Relaxed structures from a DFT study of these cases:
- tricarbonyl(trimethylenemethane)ruthenium adsorbed on a full inhibitor layer of butylphosphonic acid (bound by BuPO3H2 → PC4H10O3* + ½ H2; 5.4 per nm²) on bare W(110)
- the reaction Ru(tmm)(CO)3 → C7H5O3Ru* + H* (by C-H scission; Ru(tmm)(CO)3 = tricarbonyl(trimethylenemethane)ruthenium) at a full inhibitor layer of butylphosphonic acid (bound by BuPO3H2 → PC4H10O3* + ½ H2; 5.4 per nm²) on bare W(110)
- the reaction [C4H11O3P]* + Ru(tmm)(CO)3 → [C4H11O3P]Ru(tmm)(CO)2* + CO (Ru(tmm)(CO)3 = tricarbonyl(trimethylenemethane)ruthenium) at a full inhibitor layer of butylphosphonic acid (bound by BuPO3H2 → PC4H10O3* + ½ H2; 5.4 per nm²) on bare W(110)
- the reaction Ru(tmm)(CO)3 → Ru(tmm)(CO)2* + CO* (Ru(tmm)(CO)3 = tricarbonyl(trimethylenemethane)ruthenium) at a full inhibitor layer of butylphosphonic acid (bound by BuPO3H2 → PC4H10O3* + ½ H2; 5.4 per nm²) on bare W(110)
- tricarbonyl(trimethylenemethane)ruthenium adsorbed on a full inhibitor layer of butylphosphonic acid (bound by BuPO3H2 → PC4H10O3* + ½ H2; 5.4 per nm²), less one molecule per cell, on bare W(110)
- the reaction Ru(tmm)(CO)3 → C7H5O3Ru* + H* (by C-H scission; Ru(tmm)(CO)3 = tricarbonyl(trimethylenemethane)ruthenium) at a full inhibitor layer of butylphosphonic acid (bound by BuPO3H2 → PC4H10O3* + ½ H2; 5.4 per nm²), less one molecule per cell, on bare W(110)
- the reaction [C4H11O3P]* + Ru(tmm)(CO)3 → [C4H11O3P]Ru(tmm)(CO)2* + CO (Ru(tmm)(CO)3 = tricarbonyl(trimethylenemethane)ruthenium) at a full inhibitor layer of butylphosphonic acid (bound by BuPO3H2 → PC4H10O3* + ½ H2; 5.4 per nm²), less one molecule per cell, on bare W(110)

They can include metastable forms and reference structures, such as a clean host or a free molecule. Learned potentials proposed many of the starting structures, and made any amorphous part.

A slab (C39H86O27P8RuW84), relaxed in r2SCAN+rVV10 with the first 42 atoms held:
245
Lattice="12.9382 0 0 -5.9863 11.47 0 0 0 32.5" pbc="T T F"
W 3.862 0.273 6
W 11.586 0.819 6
W 6.373 1.365 6
W 1.159 1.912 6
W 8.883 2.458 6
W 3.669 3.004 6
W -1.545 3.55 6
W 6.179 4.096 6
W 0.965 4.643 6
W 8.69 5.189 6
W 3.476 5.735 6
W -1.738 6.281 6
W 5.986 6.827 6
W 0.772 7.374 6
W 8.497 7.92 6
W 3.283 8.466 6
W -1.931 9.012 6
W 5.793 9.558 6
W 0.579 10.104 6
W -4.635 10.651 6
W 3.09 11.197 6
W 0 0 8.235
W 7.724 0.546 8.235
W 2.51 1.092 8.235
W 10.235 1.639 8.235
W 5.021 2.185 8.235
W -0.193 2.731 8.235
W 7.531 3.277 8.235
W 2.317 3.823 8.235
W 10.042 4.37 8.235
W 4.828 4.916 8.235
W -0.386 5.462 8.235
W 7.338 6.008 8.235
W 2.124 6.554 8.235
W -3.09 7.101 8.235
W 4.635 7.647 8.235
W -0.579 8.193 8.235
W 7.145 8.739 8.235
W 1.931 9.285 8.235
W -3.283 9.832 8.235
W 4.441 10.378 8.235
W -0.772 10.924 8.235
W 8.486 7.906 10.446
W -1.928 9.017 10.44
W 3.859 0.28 10.466
W 11.592 0.831 10.477
W 6.378 1.369 10.48
W 1.152 1.907 10.475
W 8.902 2.469 10.472
W 3.668 3.01 10.475
W -1.551 3.525 10.461
W 6.184 4.105 10.472
W 0.967 4.641 10.472
W 8.691 5.181 10.478
W 3.479 5.742 10.473
W -1.726 6.273 10.453
W 5.977 6.821 10.474
W 0.787 7.396 10.464
W 3.279 8.46 10.47
W 5.779 9.556 10.48
W 0.575 10.102 10.461
W -4.648 10.654 10.455
W 3.09 11.2 10.485
W -0.394 5.448 12.547
W 7.694 0.553 12.619
W 2.338 3.83 12.631
W -3.053 7.132 12.609
W -3.309 9.815 12.57
W 4.442 10.357 12.622
W -0.801 10.923 12.649
W 0.01 0.005 12.672
W 2.529 1.058 12.677
W 10.242 1.644 12.719
W 5.016 2.197 12.665
W -0.185 2.716 12.703
W 7.555 3.284 12.671
W 10.059 4.373 12.702
W 4.85 4.927 12.706
W 7.387 5.994 12.701
W 2.079 6.575 12.665
W 4.606 7.622 12.693
W -0.576 8.191 12.665
W 7.12 8.712 12.651
W 1.942 9.33 12.697
O 10.041 1.389 14.82
O 5.056 2.287 14.85
O 7.495 3.205 14.771
O 9.966 4.727 14.837
O 5.003 5.009 14.802
O 7.705 5.988 14.785
O -3.041 7.252 14.771
O -0.449 8.141 14.774
O 7.092 8.755 14.761
O 1.867 9.272 14.823
O -3.318 9.772 14.815
O -1.043 10.902 14.846
O 6.94 11.316 14.845
O 2.707 0.802 14.868
O 0.023 2.705 14.858
O 2.417 3.631 14.934
O 1.657 6.74 14.903
O 4.549 7.484 14.898
H -3.09 8.797 15.019
H 3.146 2.99 15.1
H 6.313 0.149 15.225
O 7.064 0.808 15.305
P 9.161 5.991 15.258
P 0.99 8.119 15.29
H 4.553 9.025 15.265
O 4.887 9.975 15.307
P -2.492 11.053 15.308
P 6.473 2.294 15.406
P 6.481 9.976 15.412
H 0.909 5.618 15.507
P 1.019 3.425 15.708
P 4.709 6.189 15.707
H 12.282 0.915 15.896
H 10.086 3.751 15.884
H 2.636 6.2 15.95
O 0.557 4.85 16.098
P 10.293 1.615 16.275
O 3.4 5.926 16.541
O 11.737 1.158 16.701
O 10.122 3.099 16.696
H 6.685 5.586 16.76
H 6.429 7.286 16.894
H -1.741 8.923 16.919
H 1.296 1.504 16.983
C 5.932 6.323 17.02
H 8.234 0.771 17.114
C 6.457 2.781 17.139
H 5.991 3.769 17.133
C 9.171 5.994 17.055
C 0.88 8.153 17.083
C -2.494 10.929 17.099
C 1.4 2.563 17.225
H 7.614 9.019 17.216
C 6.963 9.896 17.158
H 0.11 8.892 17.304
H -5.335 10.764 17.333
H 3.566 11.113 17.265
H 4.355 0.033 17.426
C 9.275 0.689 17.411
H 2.457 2.747 17.447
H 7.507 2.928 17.413
H -1.811 5.143 17.437
H 8.594 5.116 17.361
H 8.591 6.868 17.365
H 0.471 7.182 17.381
H 3.006 7.982 17.496
H -3.376 11.431 17.499
H -1.864 6.886 17.557
H -3.334 9.002 17.617
C -2.358 9.496 17.616
C -2.425 5.976 17.783
H 2.322 9.576 17.761
H 4.68 1.867 17.912
C 2.132 8.508 17.884
H 6.118 0.859 18.058
C 5.749 1.889 18.145
H -0.5 3.123 18.116
H 5.18 9.041 18.058
C 5.913 9.83 18.261
H 5.362 10.77 18.283
C 0.534 2.949 18.426
H 4.767 5.269 18.514
C 5.449 6.124 18.457
H 0.909 3.888 18.841
H 4.86 6.989 18.781
C 9.483 1.139 18.86
H 0.098 0.958 19.049
H 9.147 2.177 18.969
H 1.249 6.146 18.968
C -1.757 9.445 19.018
H -0.847 10.058 19.033
H 10.551 1.147 19.107
H 7.119 4.971 19.159
H -1.437 8.424 19.234
C -2.671 5.851 19.286
H 7.363 6.689 19.262
C 6.614 5.908 19.416
C 1.952 8.17 19.365
H 7.699 0.153 19.545
C 0.561 1.851 19.482
H 9.661 4.952 19.458
H 2.924 6.24 19.472
C 5.921 2.367 19.581
H -3.288 6.695 19.621
C 1.936 6.671 19.633
H 7.09 8.629 19.598
C 6.581 9.599 19.612
H 1.602 1.587 19.706
H 5.484 3.364 19.672
H 1.024 8.629 19.727
H 7.371 10.346 19.743
C 8.748 0.245 19.849
H 6.988 2.478 19.799
H -0.782 4.941 19.816
H 3.176 10.706 19.784
H 2.759 8.624 19.947
H -3.117 10.9 19.9
H -0.813 6.682 20.049
C -1.412 5.773 20.132
C -2.709 9.908 20.112
H -3.55 9.219 20.204
H 4.209 1.316 20.392
O 3.02 3.7 20.442
H 5.727 0.435 20.559
C 5.276 1.43 20.592
H -1.197 2.508 20.571
H 1.626 6.451 20.657
H 4.801 8.962 20.683
C -0.157 2.235 20.767
C 5.628 9.668 20.793
C 6.197 5.887 20.878
H 5.198 10.667 20.886
H 5.472 5.094 21.074
H -2.208 9.957 21.081
H 0.317 3.098 21.241
H -1.65 5.63 21.189
H 5.732 6.832 21.167
C 8.833 0.746 21.283
H 8.361 1.727 21.388
H -0.155 1.414 21.489
C 2.943 4.078 21.52
H 7.055 5.719 21.534
H 9.872 0.854 21.602
H 5.385 1.805 21.612
H 6.136 9.436 21.732
H 8.341 0.061 21.977
O 3.399 7.622 22.772
C 3.18 6.516 22.965
H 5.43 3.423 23.259
Ru 2.859 4.667 23.335
C 0.954 4.794 23.45
H 3.518 1.906 23.642
O -0.183 4.859 23.568
C 4.956 4.137 23.92
H 5.557 4.994 24.201
C 3.09 2.655 24.297
C 3.939 3.682 24.816
H 2.23 2.345 24.878
C 3.267 4.717 25.54
H 3.835 5.581 25.861
H 2.41 4.456 26.148

A slab (C35H76O24P7RuW84), relaxed in r2SCAN+rVV10 with the first 42 atoms held:
227
Lattice="12.9382 0 0 -5.9863 11.47 0 0 0 32.5" pbc="T T F"
W 3.862 0.273 6
W 11.586 0.819 6
W 6.373 1.365 6
W 1.159 1.912 6
W 8.883 2.458 6
W 3.669 3.004 6
W -1.545 3.55 6
W 6.179 4.096 6
W 0.965 4.643 6
W 8.69 5.189 6
W 3.476 5.735 6
W -1.738 6.281 6
W 5.986 6.827 6
W 0.772 7.374 6
W 8.497 7.92 6
W 3.283 8.466 6
W -1.931 9.012 6
W 5.793 9.558 6
W 0.579 10.104 6
W -4.635 10.651 6
W 3.09 11.197 6
W 0 0 8.235
W 7.724 0.546 8.235
W 2.51 1.092 8.235
W 10.235 1.639 8.235
W 5.021 2.185 8.235
W -0.193 2.731 8.235
W 7.531 3.277 8.235
W 2.317 3.823 8.235
W 10.042 4.37 8.235
W 4.828 4.916 8.235
W -0.386 5.462 8.235
W 7.338 6.008 8.235
W 2.124 6.554 8.235
W -3.09 7.101 8.235
W 4.635 7.647 8.235
W -0.579 8.193 8.235
W 7.145 8.739 8.235
W 1.931 9.285 8.235
W -3.283 9.832 8.235
W 4.441 10.378 8.235
W -0.772 10.924 8.235
W -1.541 3.548 10.435
W 3.863 0.282 10.469
W 11.586 0.825 10.47
W 6.371 1.366 10.478
W 1.152 1.91 10.471
W 8.893 2.458 10.46
W 3.665 3.014 10.481
W 6.183 4.1 10.477
W 0.971 4.642 10.478
W 8.693 5.191 10.473
W 3.482 5.737 10.48
W -1.726 6.286 10.455
W 5.981 6.82 10.485
W 0.786 7.395 10.467
W 8.489 7.908 10.459
W 3.286 8.459 10.478
W -1.934 9.016 10.455
W 5.788 9.551 10.488
W 0.572 10.104 10.467
W -4.647 10.652 10.464
W 3.079 11.182 10.456
W 7.725 0.552 12.64
W 10.237 1.636 12.569
W 7.569 3.275 12.646
W 10.064 4.37 12.638
W -0.397 5.455 12.554
W -3.048 7.119 12.642
W -3.314 9.813 12.593
W 0.002 0.028 12.682
W 2.534 1.067 12.655
W 5.046 2.195 12.679
W -0.219 2.732 12.697
W 2.327 3.831 12.652
W 4.845 4.91 12.73
W 7.381 6 12.69
W 2.069 6.566 12.678
W 4.611 7.614 12.694
W -0.58 8.188 12.685
W 7.124 8.724 12.685
W 1.938 9.326 12.68
W 4.443 10.375 12.655
W -0.798 10.922 12.65
O 2.737 0.874 14.848
O 5.223 2.197 14.832
O -0.202 2.706 14.846
O 4.983 5.015 14.823
O 7.638 5.995 14.836
O -2.992 7.111 14.818
O -0.444 8.159 14.829
O 7.02 8.846 14.843
O 1.863 9.292 14.793
O 6.882 11.413 14.807
O 7.615 3.17 14.864
O 1.67 6.762 14.911
O 4.541 7.503 14.901
O -3.288 9.842 14.91
O -1 10.945 14.886
O 9.769 4.572 14.96
O 4.745 10.096 14.986
O 7.345 0.71 15.077
H 2.695 2.581 15.055
O 2.263 3.48 15.051
H 9.065 3.863 15.051
H -2.924 8.941 15.102
H 4.396 9.167 15.107
H 0.698 11.45 15.142
P 9.065 5.994 15.335
P 1.006 8.138 15.303
P 6.338 10.108 15.332
P -2.438 11.149 15.33
P 6.631 2.135 15.374
H 0.876 5.637 15.445
P 0.793 3.425 15.694
P 4.704 6.21 15.714
O 0.432 4.897 16.006
H 2.634 6.217 15.977
O 3.402 5.972 16.573
H 6.645 7.109 16.677
H 11.628 0.754 17.044
H 6.471 5.407 17.022
C 5.934 6.357 17.022
H 1.093 1.551 17.055
C 9.169 5.997 17.129
C 1.064 8.238 17.11
C 6.371 10.192 17.126
C -2.523 11.194 17.12
C 6.505 2.258 17.159
H -1.992 4.774 17.174
H -1.621 9.219 17.212
H 2.378 9.933 17.154
C 0.962 2.615 17.274
H 5.884 3.144 17.343
H 3.201 8.397 17.29
H 2.469 0.093 17.382
H 4.164 0.503 17.434
H -1.673 6.477 17.368
H 0.177 8.787 17.429
H 7.42 10.332 17.408
H 5.924 1.395 17.494
H 8.469 3.094 17.461
H 8.457 5.26 17.509
H 8.826 6.974 17.484
H 0.976 7.224 17.513
H 6.061 9.229 17.542
H 4.445 11.056 17.546
H 3.047 3.054 17.62
C 2.319 8.948 17.627
C -2.37 5.681 17.656
C 5.498 11.331 17.662
H 8.357 1.39 17.837
H -0.008 2.715 17.774
C -2.23 9.876 17.842
C 7.822 2.342 17.925
H -3.168 9.339 18.013
C 2.087 3.188 18.133
H 1.955 4.272 18.225
C 5.412 6.677 18.418
H 4.805 7.589 18.394
H 4.738 5.883 18.754
H 10.82 2.143 19.029
H -0.54 10.573 18.952
C 11.774 0.196 19.12
H 7.225 7.635 19.064
C 2.363 9.105 19.147
H -0.127 0.54 19.209
C -2.37 5.491 19.168
C -1.522 10.135 19.167
H -0.675 4.152 19.314
H 2.353 1.493 19.44
C 7.602 2.689 19.397
H 9.848 4.706 19.428
H -0.243 5.851 19.403
C 6.539 6.863 19.426
H 3.305 9.603 19.408
C 2.149 2.568 19.522
H 7.05 3.636 19.456
H 7.129 5.942 19.493
H -0.875 8.094 19.475
H 1.564 9.785 19.466
H 2.95 7.052 19.552
H 9.804 0.869 19.696
C 10.826 1.252 19.666
C -0.996 5.119 19.707
H -2.732 6.404 19.653
H 5.719 10.758 19.729
H -2.072 10.908 19.717
H 5.849 1.449 19.788
H 1.247 7.374 19.844
H 8.57 2.87 19.872
H 4.193 3.175 19.925
C 2.247 7.798 19.925
H 1.168 2.658 20
C -1.358 8.899 20.033
O -4.702 9.76 19.968
H 7.387 0.659 20.128
C 6.856 1.615 20.176
C 3.206 3.236 20.393
H -2.326 8.526 20.372
H 2.973 4.295 20.533
H 11.098 1.565 20.676
H -0.985 5.054 20.797
C 6.028 7.248 20.807
H 5.484 8.198 20.77
H -0.748 9.105 20.916
H 2.448 7.953 20.988
C -4.556 10.213 21.011
H 6.752 1.885 21.228
H 5.344 6.493 21.202
H 3.276 2.774 21.379
H 6.85 7.36 21.517
O 4.611 0.271 22.416
C 0.865 1.127 22.547
O 0.334 2.139 22.465
C -2.476 11.44 22.528
Ru -4.29 10.889 22.774
H -4.198 8.058 23.161
H 6.484 9.062 23.175
C -3.846 8.909 23.731
C 6.886 9.888 23.747
H -2.842 8.832 24.129
H 6.164 10.583 24.157
C -4.801 9.721 24.419
C -4.271 10.903 25.022
H -3.277 10.872 25.448
H 1.03 0.149 25.459

A slab (C35H76O24P7RuW84), relaxed in r2SCAN+rVV10 with the first 42 atoms held:
227
Lattice="12.9382 0 0 -5.9863 11.47 0 0 0 32.5" pbc="T T F"
W 3.862 0.273 6
W 11.586 0.819 6
W 6.373 1.365 6
W 1.159 1.912 6
W 8.883 2.458 6
W 3.669 3.004 6
W -1.545 3.55 6
W 6.179 4.096 6
W 0.965 4.643 6
W 8.69 5.189 6
W 3.476 5.735 6
W -1.738 6.281 6
W 5.986 6.827 6
W 0.772 7.374 6
W 8.497 7.92 6
W 3.283 8.466 6
W -1.931 9.012 6
W 5.793 9.558 6
W 0.579 10.104 6
W -4.635 10.651 6
W 3.09 11.197 6
W 0 0 8.235
W 7.724 0.546 8.235
W 2.51 1.092 8.235
W 10.235 1.639 8.235
W 5.021 2.185 8.235
W -0.193 2.731 8.235
W 7.531 3.277 8.235
W 2.317 3.823 8.235
W 10.042 4.37 8.235
W 4.828 4.916 8.235
W -0.386 5.462 8.235
W 7.338 6.008 8.235
W 2.124 6.554 8.235
W -3.09 7.101 8.235
W 4.635 7.647 8.235
W -0.579 8.193 8.235
W 7.145 8.739 8.235
W 1.931 9.285 8.235
W -3.283 9.832 8.235
W 4.441 10.378 8.235
W -0.772 10.924 8.235
W -1.541 3.548 10.438
W 3.863 0.282 10.468
W 11.586 0.825 10.471
W 6.373 1.366 10.478
W 1.152 1.909 10.473
W 8.893 2.458 10.462
W 3.666 3.013 10.479
W 6.185 4.1 10.477
W 0.97 4.64 10.476
W 8.693 5.191 10.475
W 3.484 5.737 10.476
W -1.727 6.285 10.455
W 5.982 6.821 10.485
W 0.785 7.395 10.463
W 8.488 7.908 10.459
W 3.285 8.461 10.479
W -1.936 9.017 10.454
W 5.787 9.552 10.488
W 0.574 10.104 10.468
W -4.647 10.652 10.464
W 3.079 11.181 10.458
W 7.726 0.55 12.643
W 10.239 1.638 12.571
W 7.571 3.278 12.648
W 2.33 3.829 12.647
W 10.065 4.37 12.644
W -0.4 5.45 12.551
W -3.053 7.118 12.643
W -3.312 9.816 12.594
W 0.003 0.026 12.682
W 2.535 1.067 12.655
W 5.047 2.195 12.676
W -0.215 2.728 12.704
W 4.846 4.911 12.728
W 7.378 6 12.693
W 2.069 6.566 12.665
W 4.609 7.616 12.693
W -0.583 8.189 12.676
W 7.123 8.725 12.685
W 1.936 9.325 12.691
W 4.44 10.375 12.657
W -0.795 10.923 12.651
O 5.223 2.198 14.828
O 4.99 5.025 14.823
O 7.622 6.004 14.846
O -3.006 7.12 14.813
O -0.462 8.13 14.811
O 7.014 8.843 14.844
O 1.847 9.256 14.832
O 6.888 11.407 14.806
O 2.743 0.879 14.854
O -0.165 2.667 14.861
O 7.612 3.172 14.868
O 1.654 6.723 14.851
O 4.544 7.514 14.89
O -3.27 9.85 14.919
O -0.986 10.954 14.879
H 2.739 2.611 15.04
O 2.286 3.498 15.029
O 9.758 4.587 14.987
O 4.739 10.103 14.982
O 7.354 0.712 15.071
H 9.055 3.877 15.07
H -2.894 8.951 15.094
H 4.386 9.176 15.101
H 0.716 11.444 15.142
P 9.049 6.009 15.344
P 0.986 8.086 15.291
P 6.333 10.106 15.328
P -2.419 11.163 15.331
P 6.631 2.133 15.372
H 0.863 5.606 15.414
P 0.824 3.411 15.692
P 4.698 6.222 15.707
H 2.625 6.201 15.908
O 0.43 4.877 15.992
O 3.378 5.987 16.536
H 6.583 7.17 16.748
H 11.776 0.801 16.991
H 6.467 5.454 17.043
C 5.891 6.381 17.049
H 1.267 1.583 17.092
C 9.165 6.058 17.138
C 1.014 8.024 17.101
C 6.352 10.187 17.122
C -2.502 11.195 17.126
C 6.492 2.243 17.157
H -1.682 6.597 17.195
C 1.058 2.639 17.285
H 5.877 3.133 17.339
H -1.971 4.883 17.271
H 3.033 8.748 17.31
H -2.044 9.105 17.343
H 1.211 6.989 17.394
H 7.407 10.21 17.42
H -3.568 11.153 17.368
H 3.843 0.705 17.46
H 5.898 1.382 17.478
H 8.475 3.041 17.459
H 8.774 7.027 17.467
H 0.011 8.256 17.462
H 5.931 9.263 17.53
H 1.821 9.992 17.492
H -0.674 10.178 17.544
H 3.107 3.254 17.602
H 8.502 5.295 17.555
C -2.344 5.844 17.637
H 4.526 11.226 17.597
C 2.046 8.947 17.743
C 5.603 11.416 17.65
H 0.09 2.686 17.794
C -1.733 10.06 17.788
H 8.316 1.351 17.883
C 7.804 2.318 17.935
C 2.144 3.315 18.121
H 1.924 4.385 18.193
C 5.302 6.632 18.436
H 4.623 7.492 18.414
H 4.678 5.781 18.726
H 11.208 2.325 19.023
C 11.99 0.294 19.078
H 0.117 0.557 19.096
C -2.253 5.882 19.158
H -3.82 8.962 19.218
H -0.461 4.671 19.325
H -0.153 6.405 19.288
H 6.917 7.791 19.27
C 2.102 8.772 19.255
C -1.904 9.982 19.303
C 7.575 2.715 19.393
H 7.101 3.705 19.419
H 7.124 6.062 19.436
H 2.619 1.698 19.474
C 2.268 2.737 19.526
H -2.62 6.849 19.524
C 6.377 6.862 19.493
H 2.34 7.725 19.484
H 4.128 9.485 19.527
H 10.008 5.125 19.576
H -3.954 10.684 19.575
H 10.118 1.149 19.746
C 11.169 1.436 19.661
C -0.837 5.641 19.665
H 1.109 8.96 19.68
H -1.3 9.145 19.671
H 2.902 10.736 19.68
H 5.904 10.879 19.713
H 5.699 1.667 19.764
C -3.348 9.792 19.753
H -1.488 10.883 19.764
H 8.543 2.827 19.891
H 4.207 3.618 19.94
C 3.124 9.69 19.906
H 1.276 2.704 19.989
H 7.139 0.716 20.125
C 6.713 1.723 20.166
C 3.21 3.57 20.387
H 2.839 4.594 20.475
H 11.517 1.724 20.655
H -0.789 5.65 20.755
H -3.404 9.569 20.82
C 5.802 6.923 20.902
H 5.061 7.72 20.989
H 3.149 9.579 20.992
H 6.624 2.004 21.217
H 5.307 5.981 21.156
H 3.319 3.164 21.394
H 6.578 7.109 21.646
O 4.011 0.528 22.015
O 6.687 10.135 22.015
O 0.267 3.325 22.402
C 3.002 0.605 22.553
C -5.632 10.934 22.555
C 0.694 2.336 22.793
Ru 1.383 0.726 23.56
H -4.627 9.888 25.247
H -2.932 10.597 25.242
C -4 10.768 25.184
C 0.07 0.751 25.381
H 3.371 1.566 25.433
C 2.296 1.684 25.372
H 6.352 11.373 25.449
C 1.463 0.551 25.632
H -0.365 1.72 25.591
H 1.913 2.674 25.582

A slab (C28H70O21P7W84), relaxed in r2SCAN+rVV10 with the first 42 atoms held:
210
Lattice="12.9382 0 0 -5.9863 11.47 0 0 0 30" pbc="T T F"
W 3.862 0.273 6
W 11.586 0.819 6
W 6.373 1.365 6
W 1.159 1.912 6
W 8.883 2.458 6
W 3.669 3.004 6
W -1.545 3.55 6
W 6.179 4.096 6
W 0.965 4.643 6
W 8.69 5.189 6
W 3.476 5.735 6
W -1.738 6.281 6
W 5.986 6.827 6
W 0.772 7.374 6
W 8.497 7.92 6
W 3.283 8.466 6
W -1.931 9.012 6
W 5.793 9.558 6
W 0.579 10.104 6
W -4.635 10.651 6
W 3.09 11.197 6
W 0 0 8.235
W 7.724 0.546 8.235
W 2.51 1.092 8.235
W 10.235 1.639 8.235
W 5.021 2.185 8.235
W -0.193 2.731 8.235
W 7.531 3.277 8.235
W 2.317 3.823 8.235
W 10.042 4.37 8.235
W 4.828 4.916 8.235
W -0.386 5.462 8.235
W 7.338 6.008 8.235
W 2.124 6.554 8.235
W -3.09 7.101 8.235
W 4.635 7.647 8.235
W -0.579 8.193 8.235
W 7.145 8.739 8.235
W 1.931 9.285 8.235
W -3.283 9.832 8.235
W 4.441 10.378 8.235
W -0.772 10.924 8.235
W -1.54 3.548 10.435
W 3.862 0.283 10.469
W 11.587 0.825 10.471
W 6.372 1.367 10.476
W 1.154 1.909 10.476
W 8.894 2.459 10.46
W 3.665 3.014 10.483
W 6.182 4.101 10.478
W 0.971 4.64 10.479
W 8.692 5.191 10.473
W 3.481 5.737 10.483
W -1.728 6.284 10.454
W 5.981 6.821 10.485
W 0.787 7.393 10.465
W 8.488 7.908 10.459
W 3.286 8.459 10.477
W -1.936 9.016 10.452
W 5.787 9.552 10.489
W 0.573 10.103 10.463
W -4.647 10.652 10.464
W 3.08 11.182 10.457
W 7.728 0.552 12.638
W 10.239 1.636 12.569
W 7.569 3.274 12.645
W 10.065 4.369 12.639
W -0.399 5.453 12.554
W -3.053 7.116 12.643
W -3.311 9.811 12.591
W -0.79 10.923 12.641
W 0.003 0.029 12.68
W 2.538 1.063 12.663
W 5.046 2.196 12.679
W -0.216 2.731 12.704
W 2.33 3.829 12.655
W 4.843 4.914 12.734
W 7.378 6 12.689
W 2.064 6.566 12.678
W 4.607 7.618 12.692
W -0.586 8.186 12.671
W 7.125 8.724 12.686
W 1.936 9.326 12.681
W 4.441 10.377 12.657
O 5.219 2.21 14.832
O 4.979 5.036 14.835
O 7.627 5.991 14.836
O -3.001 7.104 14.833
O -0.481 8.162 14.798
O 7.027 8.849 14.839
O 1.837 9.287 14.796
O -0.966 10.932 14.848
O 6.886 11.419 14.804
O 2.767 0.846 14.886
O -0.185 2.695 14.854
O 7.617 3.173 14.858
O 9.763 4.566 14.95
O 1.631 6.764 14.93
O 4.529 7.523 14.893
O -3.254 9.827 14.908
O 2.281 3.475 15.049
H 9.06 3.854 15.044
O 4.752 10.096 14.998
H 6.639 0.006 15.149
O 7.324 0.721 15.122
H 2.727 2.585 15.059
H -2.906 8.919 15.098
H 4.413 9.159 15.108
P 9.053 5.982 15.335
P 0.961 8.145 15.295
P 6.346 10.112 15.326
P -2.393 11.122 15.335
P 6.625 2.155 15.383
H 0.875 5.635 15.464
P 0.814 3.41 15.7
P 4.691 6.236 15.715
O 0.448 4.876 16.024
H 2.616 6.253 15.975
O 3.387 6.007 16.57
H 6.622 7.165 16.672
H -1.865 4.965 17.035
C 5.912 6.417 17.029
H 1.188 1.537 17.055
H 6.458 5.474 17.063
C 9.137 5.927 17.131
C 0.942 8.27 17.1
C 6.416 10.179 17.118
C -2.369 11.109 17.14
H 11.633 0.726 17.152
C 6.485 2.346 17.162
H 2.253 9.965 17.184
C 1.013 2.594 17.277
H 6.026 3.333 17.3
H 4.601 0.015 17.439
H 8.472 5.116 17.445
H 3.068 8.429 17.385
H 0.037 8.828 17.362
H -1.916 9.01 17.421
H 7.469 10.363 17.364
H 2.882 0.368 17.488
H 5.742 1.621 17.502
H 8.535 2.893 17.542
H 8.713 6.85 17.535
H 0.828 7.262 17.512
H 6.16 9.197 17.525
H 3.082 3.122 17.6
H -1.808 6.602 17.627
H -3.612 9.39 17.571
H 4.482 10.978 17.623
C -2.393 5.676 17.673
C 2.169 8.986 17.667
C 5.533 11.268 17.725
H 0.044 2.652 17.784
C -2.61 9.76 17.815
H 8.18 1.211 17.866
C 7.777 2.226 17.966
C 2.123 3.223 18.122
H 1.949 4.301 18.197
C 5.363 6.764 18.409
H 4.747 7.669 18.358
H 4.688 5.971 18.747
H 9.992 4.166 19.084
H -0.413 4.352 19.067
C -2.433 5.134 19.099
H 7.115 7.794 19.119
C 11.854 0.046 19.19
C 2.122 9.157 19.183
H -0.042 0.379 19.269
H 10.96 2.017 19.278
C -2.455 9.88 19.327
C 7.556 2.557 19.442
C 6.461 6.975 19.445
H 1.262 9.786 19.446
H 2.506 1.572 19.458
C 2.237 2.634 19.522
H 7.091 3.548 19.518
H 7.098 6.084 19.493
H 3.014 9.713 19.497
H -1.472 10.311 19.552
H 5.706 1.432 19.731
C -1.048 4.971 19.705
H 9.894 5.786 19.732
H 2.841 7.165 19.656
H -1.842 7.847 19.725
H -3.194 10.599 19.702
H 5.81 10.568 19.741
H 9.897 0.72 19.817
C 10.932 1.073 19.829
H -0.549 5.938 19.807
H 1.094 7.337 19.776
H -3.583 8.101 19.836
H 8.524 2.635 19.945
H 4.243 3.389 19.856
H 1.26 2.673 20.018
C 2.042 7.846 19.957
C -2.61 8.552 20.048
H 7.175 0.54 20.13
C 6.702 1.525 20.17
C 3.27 3.382 20.356
H 2.968 4.424 20.496
H -1.088 4.511 20.694
C 5.898 7.286 20.825
H 5.272 8.182 20.797
H 11.204 1.281 20.865
H 2.124 8.012 21.033
H -2.524 8.667 21.13
H 6.568 1.79 21.22
H 5.275 6.464 21.184
H 3.404 2.933 21.341
H 6.69 7.453 21.558
